Relaxed point defects in YZrSi2 (Pmmn)

Each is one defect in a periodic cell, named by the atoms that it adds and removes. Nearby atoms may have rearranged, and its site needn't be the most stable one. Unless it was free, the lattice is the bulk crystal's, which may come from another functional.

One interstitial He atom (HeSi8Y4Zr4), relaxed in r2SCAN with the lattice free:
17
Lattice="3.9681 3.8419 0 0 7.6838 0 0 -19.2096 10.3897" pbc="T T T"
Y 3.063 2.877 1.153
Y 2.998 6.719 1.153
Si 1.046 0.945 1.958
Si 1.046 4.809 1.958
Si 1.046 -4.807 3.482
Si 1.046 -0.965 3.524
Zr 3.03 -2.886 4.086
Zr 3.03 0.956 4.086
Zr 1.046 -8.649 6.248
Zr 1.046 -4.807 6.214
Si 3.03 -6.728 6.81
Si 3.03 -2.886 6.81
Si 3.015 -12.491 8.37
Si 3.045 -8.649 8.37
Y 1.046 -14.353 9.142
Y 1.046 -10.629 9.142
He 1.046 -16.333 10.296
